Relaxed point defects in Zn2TiO4 (C2/m)

Each is one defect in a periodic cell, named by the atoms that it adds and removes. Nearby atoms may have rearranged, and its site needn't be the most stable one. Unless it was free, the lattice is the bulk crystal's, which may come from another functional.

Zn in place of one O atom (O39Ti10Zn21, charge +3, atomic moments summing to 0.6 μB), loosely relaxed in r2SCAN:
70
Lattice="3.6835 -7.6672 4.7334 3.6835 7.6672 4.7334 -3.1718 0 9.8579" pbc="T T T"
Zn 0.793 1.364 2.861
Zn 1.425 -1.271 3.946
O -0.346 -1.51 4.437
Ti 3.631 -4.604 4.701
Ti 3.605 1.553 4.739
O 2.556 -2.978 5.146
O 2.556 -6.132 5.229
O 2.505 0.003 5.195
O 2.545 3.078 5.215
O 4.473 -4.649 6.49
O 4.53 -1.543 6.518
O 4.477 1.612 6.478
O 4.38 4.746 6.546
Zn 1.35 -3.078 6.617
O -0.72 0.058 6.718
Zn 1.318 0.06 6.691
Zn 1.365 3.106 6.693
Zn 2.751 6.055 7.268
Zn 4.357 0.059 7.589
Zn 4.417 -3.132 7.696
Zn 4.452 3.169 7.713
O 1.292 -1.528 7.833
O 1.376 -4.579 7.872
Zn -0.81 -1.514 7.867
O 1.365 1.573 7.908
O 1.406 4.659 7.881
Zn -0.673 1.59 7.988
O 3.314 -6.109 9.134
O 3.302 -2.966 9.221
O 3.351 -0.013 9.18
O 3.305 3.059 9.204
Ti 2.074 -7.637 9.731
Ti 2.23 -4.647 9.652
Ti 1.764 -1.588 9.651
Ti 2.247 1.52 9.675
Ti 2.058 4.521 9.752
O 0.971 -6.11 10.149
O 0.804 -3.083 10.126
O 6.209 -1.372 10.057
O 0.874 0.035 10.064
O 0.96 3.077 10.209
O 0.977 6.145 10.21
Zn 4.344 -1.462 10.254
O 2.985 -4.571 11.434
O 2.775 -1.499 11.405
O 2.97 1.505 11.469
Zn 5.076 1.498 11.458
O 2.976 4.591 11.454
Zn -0.433 -2.984 11.577
Zn -0.354 3.102 11.568
Zn 0.03 0.057 11.712
Zn 3.056 -2.997 12.611
O 5.091 -0.073 12.611
Zn 3.088 -0.052 12.691
Zn 3.016 3.052 12.697
O -0.342 -4.551 12.789
O -0.135 -1.499 12.795
O -0.316 1.565 12.8
O -0.368 4.622 12.861
O 1.665 -6.143 14.053
O 1.833 -3.096 14.092
O 1.771 0.025 14.085
O 1.719 3.127 14.09
O 1.656 6.206 14.068
Ti 0.612 4.561 14.549
Ti 0.863 -1.582 14.555
Zn 3.316 1.658 16.201
Zn 3.411 -1.571 16.342
O 3.333 0.066 17.43
Ti 4.144 0.061 19.055

Zn in place of one Ti atom (O40Ti9Zn21, charge -1, atomic moments summing to 0.9 μB), relaxed in r2SCAN:
70
Lattice="3.6835 -7.6672 4.7334 3.6835 7.6672 4.7334 -3.1718 0 9.8579" pbc="T T T"
O 0.805 0.001 1.776
Zn 0.803 -1.53 2.983
Zn 0.795 1.541 2.973
Zn 3.683 -7.664 4.733
Ti 3.617 -4.623 4.744
Ti 3.653 1.545 4.747
O 2.374 -5.904 5.217
O 2.509 -3.003 5.229
O 2.515 0.007 5.237
O 2.507 3.017 5.244
O 2.491 6.059 5.212
O 4.488 -4.57 6.519
O 4.519 -1.523 6.529
O 4.516 1.52 6.53
O 4.479 4.57 6.548
Zn 1.313 -3.077 6.661
O -0.746 0.003 6.706
Zn 1.314 0.009 6.667
Zn 1.3 3.066 6.67
Zn 4.531 -3.052 7.761
Zn 4.551 -0.002 7.776
Zn 4.533 3.043 7.769
O 1.242 -4.585 7.914
Zn -0.745 -1.536 7.909
O 1.298 -1.531 7.88
Zn -0.806 1.53 7.934
O 1.249 1.532 7.899
O 1.261 4.609 7.884
O 3.248 -6.134 9.134
O 3.234 3.063 9.132
O 3.247 6.143 9.136
O 3.263 -3.072 9.151
O 3.261 0.013 9.15
Ti 2.098 -7.665 9.661
Ti 2.101 -4.594 9.665
Ti 2.101 -1.529 9.661
Ti 2.095 1.537 9.661
Ti 2.093 4.601 9.656
O 0.949 -6.137 10.186
O 0.961 -3.056 10.19
O 0.935 -0.005 10.172
O 0.932 3.079 10.172
O 0.946 6.14 10.189
O 2.933 -4.602 11.437
O 2.945 -1.524 11.423
Zn 5 -1.523 11.389
O 2.897 1.54 11.442
Zn 4.939 1.544 11.413
O 2.953 4.594 11.408
Zn -0.354 0.008 11.546
Zn -0.337 -3.036 11.553
Zn -0.337 3.056 11.562
O 4.94 0.005 12.615
Zn 2.894 -3.059 12.65
Zn 2.88 0.001 12.655
Zn 2.882 3.086 12.662
O -0.283 -4.564 12.774
O -0.318 -1.514 12.793
O -0.323 1.528 12.795
O -0.294 4.574 12.803
O 1.704 -6.053 14.111
O 1.689 -3.011 14.079
O 1.681 -0.001 14.086
O 1.686 3.009 14.094
O 1.82 5.911 14.105
Ti 0.544 -1.539 14.576
Ti 0.577 4.629 14.578
Zn 3.395 1.536 16.339
Zn 3.401 -1.536 16.351
O 3.39 0.004 17.546

Ti in place of one O atom (O39Ti11Zn20, charge +2), loosely relaxed in r2SCAN:
70
Lattice="3.6835 -7.6672 4.7334 3.6835 7.6672 4.7334 -3.1718 0 9.8579" pbc="T T T"
Ti 0.011 -0.023 0.039
O 0.626 0.063 1.788
Zn 0.868 -1.434 2.97
Zn 0.909 1.538 3.021
O -0.342 1.467 4.463
O -0.249 -1.417 4.55
Ti 3.541 -1.687 4.751
Ti 3.739 1.39 4.816
Ti 3.582 4.356 4.917
O 2.52 -6.088 5.184
O 2.592 6.071 5.191
O 2.452 -3.084 5.289
O 2.533 -0.029 5.267
O 2.466 2.998 5.403
Zn 0.916 -0.418 6.116
O 4.645 -4.587 6.513
O 4.58 4.654 6.534
O 4.399 -1.521 6.564
O 4.44 1.55 6.651
Zn 1.271 -3.025 6.82
O -0.836 -0.094 6.861
Zn 1.307 2.797 6.949
Zn 4.79 -3.016 7.716
Zn 4.5 -0.01 7.842
Zn 4.637 3.145 7.833
O 1.295 -4.643 7.915
O 1.367 -1.4 7.918
O 1.409 4.57 7.914
O 1.029 1.331 8.285
Ti 0.036 -0.256 8.808
O 3.398 -3.138 9.028
O 3.324 3.074 9.185
O -1.634 -1.15 9.321
O 3.31 0.075 9.33
Ti 2.098 -7.585 9.57
Ti 2.22 -4.481 9.618
Ti 2.379 -1.561 9.651
Ti 2.184 4.586 9.698
Ti 2.181 1.647 9.809
O 1.054 -3.1 10.175
O 1.004 3.237 10.238
O 0.977 6.152 10.232
O 1.025 -6.136 10.334
O 3.055 -4.549 11.42
Zn 5.085 -1.594 11.409
Zn 4.986 1.553 11.367
O 3.023 -1.572 11.488
Zn 0.162 0.101 11.49
O 2.938 4.619 11.517
Zn -0.204 -2.967 11.57
O 2.891 1.569 11.583
Zn -0.164 3.034 11.683
Zn 2.16 -6.036 12.181
Zn 1.56 5.894 12.24
O 4.992 -0.004 12.611
Zn 3.016 -3.098 12.745
Zn 2.891 -0.038 12.658
O -0.21 -4.532 12.798
O -0.257 -1.419 12.799
Zn 2.949 3.132 12.82
O -0.235 1.508 12.918
O -0.006 4.636 12.871
O 1.718 -6.094 14.032
O 1.695 -3.006 14.114
O 1.711 2.997 14.246
O 1.854 -0.025 14.259
Ti 0.611 -4.678 14.617
Zn 2.963 -1.108 15.689
Zn 3.241 1.599 16.304
O 3.411 -0.051 17.451

Ti in place of one O atom (O39Ti11Zn20, charge +4), relaxed in r2SCAN:
70
Lattice="3.6835 -7.6672 4.7334 3.6835 7.6672 4.7334 -3.1718 0 9.8579" pbc="T T T"
O 0.794 -0.001 1.731
Zn 0.885 -1.486 2.971
Zn 0.884 1.486 2.97
O -0.371 -1.49 4.412
O -0.371 1.486 4.412
Ti 3.654 -1.484 4.743
Ti 3.661 1.495 4.738
Ti 3.621 -4.437 4.844
Ti -1.476 -0.001 4.823
Ti 3.618 4.447 4.847
O 2.588 -6.089 5.224
O 2.584 6.091 5.219
O 2.477 -3.074 5.334
O 2.476 0.001 5.26
O 2.47 3.076 5.317
O 4.628 -4.618 6.489
O 4.624 4.619 6.485
O 4.378 -1.528 6.605
O 4.375 1.533 6.605
Zn 1.258 0.001 6.67
Zn 1.25 -2.878 6.849
O -0.803 -0.005 6.842
Zn 1.256 2.876 6.846
Zn 4.665 -3.1 7.731
Zn 4.665 3.104 7.734
Zn 4.469 0.003 7.85
O 1.327 -4.583 7.881
O 1.33 4.58 7.878
O 1.116 -1.347 8.168
O 1.123 1.345 8.167
Ti -0.419 -0.018 8.799
O 3.338 -3.057 9.088
O 3.337 3.055 9.088
O -1.705 -1.315 9.279
O 3.233 -0.003 9.304
O -1.707 1.298 9.273
Ti 7.305 0.007 9.514
Ti 2.133 -4.587 9.609
Ti 2.13 4.588 9.61
Ti 2.282 -1.665 9.709
Ti 2.277 1.666 9.703
O 1.043 -3.135 10.194
O 1.04 3.134 10.192
O 0.986 -6.117 10.279
O 0.985 6.117 10.27
O 3.005 -4.546 11.397
Zn 5.012 -1.558 11.398
Zn 5.01 1.555 11.397
O 2.999 4.543 11.397
O 2.928 -1.543 11.51
Zn 0.036 -0.001 11.493
O 2.927 1.539 11.507
Zn -0.189 -3.032 11.61
Zn -0.189 3.032 11.611
Zn 1.834 -5.849 12.149
Zn 1.806 5.828 12.154
O 4.974 -0.001 12.634
Zn 2.947 -3.1 12.733
Zn 2.906 0 12.704
Zn 2.946 3.096 12.731
O -0.081 -4.664 12.782
O -0.254 -1.491 12.841
O -0.252 1.488 12.839
O -0.068 4.674 12.772
O 1.686 -3.003 14.156
O 1.746 -0.001 14.222
O 1.686 3.003 14.153
Zn 3.098 -1.439 16.084
Zn 3.103 1.46 16.103
O 3.38 0.002 17.497

Ti in place of one O atom (O39Ti11Zn20, charge +6), loosely relaxed in r2SCAN:
70
Lattice="3.6835 -7.6672 4.7334 3.6835 7.6672 4.7334 -3.1718 0 9.8579" pbc="T T T"
Zn 0.71 -1.535 2.896
Zn 1.428 1.856 3.875
O -0.346 1.458 4.285
Ti 3.656 -1.643 4.699
O 2.562 2.922 5.146
O 2.552 -3.11 5.24
O 2.604 -0.005 5.217
O 2.414 -6.017 5.297
O 4.525 -1.65 6.416
O 4.4 4.561 6.386
O 3.286 7.222 6.358
O 4.596 1.473 6.451
Zn 1.328 -0.066 6.64
O 4.287 -4.925 6.685
Zn 1.31 -3.094 6.662
Zn 1.408 3.115 6.664
O -0.734 -0.046 6.768
Ti 2.609 -6.151 7.244
Zn 4.335 -0.114 7.546
Zn 4.389 -3.174 7.626
Zn 4.363 3.051 7.595
O 1.45 -4.774 7.762
O 1.268 1.519 7.795
O 1.352 -1.581 7.871
Zn -0.801 1.561 7.874
O 1.401 4.639 7.852
Zn -0.665 -1.585 8.046
O 3.261 -3.113 9.133
O 3.292 0.018 9.099
O 3.248 3.003 9.134
O 3.262 6.124 9.18
O -1.998 1.482 9.377
Ti 2.256 -1.551 9.621
Ti 1.679 1.539 9.614
Ti -3.065 -0.001 9.688
Ti 2.197 4.594 9.672
Ti 2.06 -4.531 9.827
Ti 2.071 7.57 9.844
Zn 4.24 1.497 10.041
O 0.835 -0.09 10.056
O 0.773 3.101 10.073
O 0.956 -3.083 10.196
O 0.94 6.119 10.191
O 1.028 -6.128 10.276
O 2.752 1.478 11.305
O 3.011 -4.565 11.435
O 3.123 -1.503 11.372
Zn -0.454 2.97 11.513
O 2.962 4.562 11.457
Zn -0.361 -3.09 11.561
Zn 5.224 -1.418 11.554
Zn 0.134 -0.1 11.774
Zn 3.041 2.934 12.513
Zn 3.051 0.041 12.575
Zn 3.042 -2.992 12.681
O 5.032 0.223 12.667
O -0.384 -4.626 12.822
O -0.494 -1.559 12.794
O -0.134 1.49 12.758
O -0.402 4.496 12.845
O 1.749 -0.165 13.948
O 1.658 -3.141 14.003
O 1.872 2.946 14.027
O 1.567 6.078 14.063
Ti 0.71 4.279 14.42
Ti 0.483 -4.561 14.487
Ti 0.773 1.294 14.559
Zn 3.392 -1.646 16.349
Zn 3.431 1.472 16.386
O 3.24 -0.101 17.648

Ti in place of one O atom (O39Ti11Zn20, charge +3, atomic moments summing to 0.9 μB), loosely relaxed in r2SCAN:
70
Lattice="3.6835 -7.6672 4.7334 3.6835 7.6672 4.7334 -3.1718 0 9.8579" pbc="T T T"
O 0.641 0.046 1.784
Zn 0.866 -1.449 2.974
Zn 0.929 1.52 3.014
O -0.345 1.477 4.449
O -0.253 -1.403 4.559
Ti 3.535 -1.701 4.764
Ti 3.678 7.638 4.779
Ti 3.579 4.348 4.915
O 2.53 -6.096 5.185
O 2.585 6.067 5.191
O 2.453 -3.097 5.305
O 2.533 -0.032 5.265
O 2.46 2.988 5.381
Zn 0.912 -0.376 6.103
O 4.649 -4.593 6.523
O 4.581 4.646 6.527
O 4.388 -1.525 6.569
O 4.431 1.545 6.644
Zn 1.262 -2.996 6.828
O -0.832 -0.049 6.863
Zn 1.318 2.8 6.943
Zn 4.787 -3.017 7.716
Zn 4.478 -0.014 7.836
Zn 4.657 3.141 7.816
O 1.303 -4.624 7.922
O 1.405 4.574 7.929
O 1.31 -1.385 7.988
O 1.063 1.353 8.302
Ti -0.038 -0.211 8.762
O 3.384 -3.086 9.043
O 3.35 3.093 9.178
O -1.644 -1.15 9.311
O 3.277 0.059 9.33
O -1.934 1.56 9.305
Ti 2.096 -7.577 9.559
Ti 2.22 -4.502 9.616
Ti 2.358 -1.6 9.688
Ti 2.168 4.62 9.71
Ti 2.257 1.693 9.768
O 1.08 -3.107 10.197
O 0.98 6.154 10.238
O 1.026 -6.119 10.323
O 1.049 3.207 10.256
O 3.07 -4.541 11.406
Zn 5.094 -1.592 11.418
Zn 5.006 1.567 11.376
O 3.02 -1.568 11.492
Zn 0.165 0.03 11.497
O 2.938 4.636 11.518
Zn -0.207 -2.988 11.578
O 2.914 1.573 11.56
Zn -0.157 3.03 11.682
Zn 2.112 -5.989 12.17
Zn 1.527 5.871 12.252
O 4.992 0.001 12.612
Zn 2.89 -0.022 12.654
O -0.187 -4.554 12.794
Zn 3.013 -3.102 12.751
O -0.263 -1.449 12.813
Zn 2.935 3.133 12.801
O -0.212 1.475 12.88
O -0.013 4.628 12.869
O 1.698 -3.015 14.124
O 1.707 2.99 14.236
O 1.861 -0.026 14.257
Ti 0.63 -4.69 14.627
Ti 0.571 1.381 14.66
Zn 2.951 -1.102 15.687
Zn 3.227 1.584 16.294
O 3.407 -0.058 17.445

Ti in place of one O atom (O39Ti11Zn20, charge +5, atomic moments summing to 0.6 μB), loosely relaxed in r2SCAN:
70
Lattice="3.6835 -7.6672 4.7334 3.6835 7.6672 4.7334 -3.1718 0 9.8579" pbc="T T T"
O 0.853 -0.002 1.737
Zn 0.837 -1.519 2.968
Zn 0.838 1.516 2.967
O -0.371 -1.486 4.429
O -0.372 1.486 4.425
Ti 3.65 -1.497 4.739
Ti 3.662 1.494 4.733
Ti -1.479 -0.001 4.839
Ti 3.625 -4.434 4.874
Ti 3.612 4.431 4.882
O 2.612 -6.099 5.239
O 2.475 -0.002 5.221
O 2.611 6.097 5.238
O 2.479 -3.072 5.345
O 2.47 3.065 5.338
O 4.64 -4.603 6.492
O 4.638 4.599 6.49
O 4.374 -1.521 6.602
O 4.374 1.52 6.602
Zn 1.361 0.008 6.695
O -0.794 0.007 6.831
Zn 1.23 -2.881 6.852
Zn 1.231 2.884 6.854
Zn 4.709 -3.079 7.734
Zn 4.709 3.077 7.737
O 1.329 -4.587 7.883
Zn 4.48 -0.001 7.858
O 1.33 4.59 7.887
O 1.133 -1.334 8.171
O 1.134 1.342 8.179
Ti -0.431 -0.002 8.638
O 3.382 -3.088 9.087
O 3.383 3.089 9.089
O -1.683 -1.289 9.275
O 3.233 0 9.295
O -1.694 1.293 9.269
Ti 7.315 0.004 9.467
Ti 2.133 -4.617 9.613
Ti 2.131 4.616 9.62
Ti 2.343 -1.713 9.677
Ti 2.344 1.712 9.679
O 1.064 -3.115 10.175
O 1.065 3.12 10.181
O 0.992 -6.112 10.287
O 0.995 6.117 10.292
O 2.988 -4.541 11.407
Zn 5.018 -1.546 11.404
Zn 5.017 1.546 11.404
O 2.985 4.546 11.412
O 2.924 -1.536 11.486
O 2.923 1.536 11.489
Zn -0.177 -3.051 11.585
Zn -0.253 -0.005 11.594
Zn -0.177 3.046 11.589
Zn 1.711 -5.699 12.219
Zn 1.699 5.692 12.234
Zn 2.955 -3.077 12.736
Zn 2.893 -0.001 12.686
O 4.966 0 12.652
Zn 2.956 3.079 12.737
O -0.058 -4.674 12.779
O -0.26 -1.531 12.835
O -0.259 1.522 12.834
O -0.056 4.671 12.783
O 1.692 -3.004 14.162
O 1.762 -0.004 14.227
O 1.689 3 14.161
Zn 3.068 -1.412 16.012
Zn 3.073 1.416 16.022
O 3.381 -0.002 17.495

Ti in place of one Zn atom (O40Ti11Zn19, charge +2), loosely relaxed in r2SCAN:
70
Lattice="3.6835 -7.6672 4.7334 3.6835 7.6672 4.7334 -3.1718 0 9.8579" pbc="T T T"
O 0.904 -0.001 1.766
Zn 0.684 -1.587 2.944
Zn 0.681 1.586 2.942
Ti 3.724 -1.536 4.816
Ti 3.72 1.53 4.815
Ti -1.532 0.001 4.918
O 2.531 -3.039 5.215
O 2.526 0 5.223
O 2.53 3.039 5.215
O 2.548 -6.15 5.276
O 2.547 6.152 5.276
O 4.539 -4.581 6.502
O 4.509 -1.528 6.531
O 4.507 1.527 6.529
O 4.539 4.582 6.5
Zn 1.287 -3.056 6.642
Zn 1.285 3.055 6.642
O -0.778 0 6.708
Zn 1.286 0 6.656
Zn 4.504 -3.077 7.761
Zn 4.456 0.001 7.765
Zn 4.502 3.077 7.756
O 1.302 -4.595 7.87
Zn -0.754 -1.532 7.94
O 1.276 -1.523 7.9
Zn -0.756 1.532 7.94
O 1.274 1.523 7.902
O 1.303 4.595 7.87
O 3.271 -6.152 9.167
O 3.271 -3.038 9.165
O 3.227 0 9.182
O 3.274 3.036 9.164
O 3.27 6.153 9.166
Ti 7.3 -0.004 9.398
Ti 2.157 -1.596 9.642
Ti 2.16 1.599 9.641
Ti 2.03 -4.63 9.685
Ti 2.029 4.633 9.686
O 0.92 -6.117 10.158
O 0.934 -3.088 10.16
O 0.937 3.091 10.161
O 0.92 6.119 10.159
O 0.804 -0.005 10.264
O 2.931 -4.608 11.426
O 2.897 -1.529 11.445
Zn 4.941 -1.53 11.391
O 2.895 1.527 11.445
Zn 4.94 1.529 11.39
O 2.933 4.607 11.425
Zn -0.291 -3.11 11.571
Ti -0.346 -0.001 11.64
Zn -0.293 3.11 11.57
Zn 2.917 -3.075 12.648
O 4.964 0.001 12.623
Zn 2.917 3.075 12.647
O -0.25 -1.476 12.712
Zn 2.927 -0.001 12.683
O -0.251 1.474 12.711
O -0.319 -4.611 12.819
O -0.319 4.61 12.82
O 1.675 -6.137 14.086
O 1.671 -3.057 14.072
O 1.679 -0.001 14.094
O 1.67 3.055 14.071
O 1.674 6.136 14.083
Ti 0.536 -4.597 14.565
Ti 0.538 4.59 14.563
Zn 3.4 -1.533 16.321
Zn 3.398 1.532 16.318
O 3.339 0.001 17.536

Zn in place of one Ti atom (O96Ti23Zn49, charge -2), relaxed in r2SCAN:
168
Lattice="-12.1247 0 5.3201 -8.9529 -9.2006 -4.5379 8.9529 -9.2006 4.5379" pbc="T T T"
Zn -6.145 -12.26 -2.863
Zn -6.164 -9.2 -2.875
Zn -6.145 -6.14 -2.864
O -8.143 -9.2 -2.747
Zn -8.192 -10.729 -1.582
O -6.093 -10.738 -1.604
Zn -8.193 -7.671 -1.582
O -6.093 -7.662 -1.604
O -11.365 -9.2 -1.398
Zn -13.413 -9.2 -1.336
O -4.119 -15.33 -0.321
O -4.117 -12.264 -0.32
O -4.123 -9.2 -0.321
O -4.117 -6.136 -0.32
O -4.119 -3.07 -0.321
O -9.374 -13.798 -0.111
O -9.383 -10.738 -0.118
O -9.384 -7.663 -0.117
O -9.374 -4.602 -0.111
Ti 0 -15.392 -0.001
Ti 0 -12.289 -0.001
Ti 0 -9.2 0
Ti 0 -6.11 -0.001
Ti 0 -3.006 -0.001
O -14.635 -9.2 0.092
Ti -5.276 -13.795 0.173
Ti -5.297 -10.73 0.158
Ti -5.297 -7.67 0.158
Ti -5.276 -4.606 0.173
Ti -10.535 -12.27 0.392
Ti -10.534 -9.2 0.398
Ti -10.535 -6.131 0.392
O -1.284 -16.656 0.467
O -1.19 -13.708 0.492
O -1.174 -10.703 0.507
O -1.173 -7.697 0.507
O -1.189 -4.692 0.492
O -1.285 -1.744 0.466
Ti -15.807 -10.736 0.595
Ti -15.807 -7.664 0.595
O -6.444 -15.33 0.69
O -6.446 -12.269 0.698
O -6.453 -9.2 0.694
O -6.446 -6.131 0.698
O -6.444 -3.07 0.69
O -11.704 -10.728 0.893
O -11.705 -7.672 0.893
O -16.97 -9.2 1.092
Zn 2.86 -12.266 1.72
Zn 2.872 -9.2 1.721
Zn 2.86 -6.134 1.72
O 0.795 -15.292 1.812
O 0.829 -12.245 1.795
O 0.837 -9.2 1.788
O 0.829 -6.156 1.795
O 0.795 -3.108 1.812
Zn -2.41 -16.861 1.925
Zn -2.392 -13.807 1.919
Zn -2.409 -10.731 1.912
Zn -2.409 -7.669 1.912
Zn -2.392 -4.593 1.919
Zn -2.41 -1.539 1.925
O -4.471 -16.865 1.979
O -4.45 -13.798 1.962
O -4.455 -10.735 1.958
O -4.454 -7.665 1.958
O -4.45 -4.602 1.962
O -4.471 -1.535 1.979
Zn -7.657 -15.322 2.124
Zn -7.667 -12.262 2.133
Zn -7.651 -9.2 2.146
Zn -7.667 -6.137 2.133
Zn -7.657 -3.078 2.123
O -9.696 -15.324 2.152
O -9.713 -12.264 2.169
O -9.702 -9.2 2.161
O -9.713 -6.136 2.169
O -9.696 -3.076 2.152
Zn -12.936 -13.775 2.306
Zn -12.938 -10.723 2.31
Zn -12.938 -7.678 2.31
Zn -12.936 -4.626 2.306
O -14.994 -13.808 2.381
O -14.994 -10.732 2.367
O -14.994 -7.669 2.367
O -14.995 -4.593 2.381
O 2.869 -13.808 2.939
O 2.869 -4.593 2.939
Zn 0.811 -13.775 3.013
Zn 0.813 -10.722 3.009
O 2.87 -10.732 2.952
Zn 0.814 -7.678 3.009
O 2.87 -7.669 2.952
Zn 0.811 -4.625 3.012
O -2.411 -12.264 3.15
Zn -4.467 -15.322 3.196
O -2.428 -15.324 3.167
Zn -4.457 -12.262 3.186
Zn -4.474 -9.199 3.173
O -2.423 -9.2 3.158
Zn -4.457 -6.137 3.186
O -2.411 -6.136 3.15
Zn -4.467 -3.078 3.196
O -2.428 -3.076 3.168
O -7.654 -16.865 3.34
O -7.654 -1.535 3.34
Zn -9.715 -16.861 3.394
Zn -9.732 -13.807 3.401
O -7.675 -13.798 3.357
Zn -9.715 -10.731 3.407
O -7.67 -10.735 3.361
Zn -9.715 -7.669 3.407
O -7.67 -7.665 3.361
Zn -9.733 -4.593 3.4
O -7.675 -4.602 3.357
Zn -9.715 -1.539 3.394
O -12.92 -15.293 3.506
O -12.953 -12.245 3.524
O -12.961 -9.2 3.531
O -12.953 -6.156 3.524
O -12.92 -3.108 3.506
Zn -14.984 -12.266 3.6
Zn -14.996 -9.2 3.598
Zn -14.984 -6.134 3.6
O 4.845 -9.2 4.227
O -0.42 -10.728 4.426
O -0.42 -7.673 4.426
Zn 8.953 -9.198 4.537
O -5.681 -15.33 4.629
O -5.678 -12.269 4.621
O -5.671 -9.2 4.625
O -5.678 -6.131 4.621
O -5.681 -3.071 4.629
Ti 3.682 -10.737 4.724
Ti 3.682 -7.664 4.724
O -10.935 -13.708 4.827
O -10.951 -10.703 4.812
O -10.951 -7.698 4.812
O -10.935 -4.692 4.827
O -10.84 -16.656 4.853
Ti -1.59 -12.27 4.927
Ti -1.591 -9.2 4.922
Ti -1.589 -6.131 4.927
O -10.841 -1.743 4.852
Ti -6.848 -13.795 5.147
Ti -6.848 -4.606 5.147
Ti -6.827 -10.73 5.161
O 2.511 -9.2 5.228
Ti -6.828 -7.67 5.161
O -2.75 -13.798 5.43
O -2.741 -10.738 5.437
O -2.741 -7.662 5.437
O -2.75 -4.602 5.43
O -8.006 -15.33 5.64
O -8.007 -12.264 5.639
O -8.002 -9.2 5.64
O -8.007 -6.136 5.639
O -8.006 -3.07 5.64
O -0.759 -9.2 6.718
Zn 1.289 -9.2 6.656
O -6.031 -10.738 6.923
Zn -3.932 -10.729 6.902
O -6.032 -7.662 6.923
Zn -3.933 -7.671 6.901
O -3.982 -9.2 8.065
Zn -5.98 -12.26 8.183
Zn -5.961 -9.2 8.194
Zn -5.98 -6.14 8.183
